Relaxed crystal structures

In6Sn5 (I4/mmm), relaxed in r2SCAN:
{"group": "I4/mmm", "cell": {"a": 3.516, "c": 47.487}, "sites": [["Sn", "2a", 0, 0, 0], ["Sn", "4e", 0, 0, 0.0906], ["Sn", "4e", 0, 0, 0.1816], ["In", "4e", 0, 0, 0.2728], ["In", "4e", 0, 0, 0.3637], ["In", "4e", 0, 0, 0.4548]]}

In6Sn5 (I4/mmm), relaxed in PBEsol:
{"group": "I4/mmm", "cell": {"a": 3.484, "c": 46.966}, "sites": [["Sn", "2a", 0, 0, 0], ["Sn", "4e", 0, 0, 0.0908], ["Sn", "4e", 0, 0, 0.1817], ["In", "4e", 0, 0, 0.2726], ["In", "4e", 0, 0, 0.3636], ["In", "4e", 0, 0, 0.4547]]}

Sn5Sb6 (P4/nmm), relaxed in r2SCAN:
{"group": "P4/nmm", "origin": 2, "cell": {"a": 4.321, "c": 35.029}, "sites": [["Sb", "2c", 0.25, 0.25, 0.0041], ["Sb", "2c", 0.25, 0.25, 0.0857], ["Sn", "2c", 0.25, 0.25, 0.1898], ["Sb", "2c", 0.25, 0.25, 0.273], ["Sn", "2c", 0.25, 0.25, 0.3697], ["Sb", "2c", 0.25, 0.25, 0.4552], ["Sn", "2c", 0.25, 0.25, 0.543], ["Sb", "2c", 0.25, 0.25, 0.635], ["Sn", "2c", 0.25, 0.25, 0.719], ["Sb", "2c", 0.25, 0.25, 0.821], ["Sn", "2c", 0.25, 0.25, 0.9038]]}

Sn5Sb6 (Cmmm), relaxed in r2SCAN:
{"group": "Cmmm", "cell": {"a": 4.358, "b": 47.964, "c": 3.054}, "sites": [["Sn", "2a", 0, 0, 0], ["Sn", "4i", 0, 0.0905, 0], ["Sn", "4i", 0, 0.1807, 0], ["Sb", "4i", 0, 0.2722, 0], ["Sb", "4i", 0, 0.3634, 0], ["Sb", "4i", 0, 0.4545, 0]]}

Sn5Bi6 (R-3m), relaxed in r2SCAN:
{"group": "R-3m", "cell": {"a": 4.48, "c": 60.48}, "sites": [["Sn", "3a", 0, 0, 0], ["Bi", "6c", 0, 0, 0.0914], ["Bi", "6c", 0, 0, 0.1821], ["Sn", "6c", 0, 0, 0.2738], ["Bi", "6c", 0, 0, 0.3638], ["Sn", "6c", 0, 0, 0.4529]]}

Sn5Sb6 (R-3m), relaxed in r2SCAN:
{"group": "R-3m", "cell": {"a": 4.34, "c": 59.013}, "sites": [["Sn", "3a", 0, 0, 0], ["Sn", "6c", 0, 0, 0.0898], ["Sn", "6c", 0, 0, 0.1836], ["Sb", "6c", 0, 0, 0.2724], ["Sb", "6c", 0, 0, 0.3627], ["Sb", "6c", 0, 0, 0.4553]]}

SnSb (R-3m), relaxed in r2SCAN:
{"group": "R-3m", "cell": {"a": 4.327, "c": 43.01}, "sites": [["Sn", "6c", 0, 0, 0.0626], ["Sn", "6c", 0, 0, 0.1886], ["Sb", "6c", 0, 0, 0.3122], ["Sb", "6c", 0, 0, 0.4381]]}
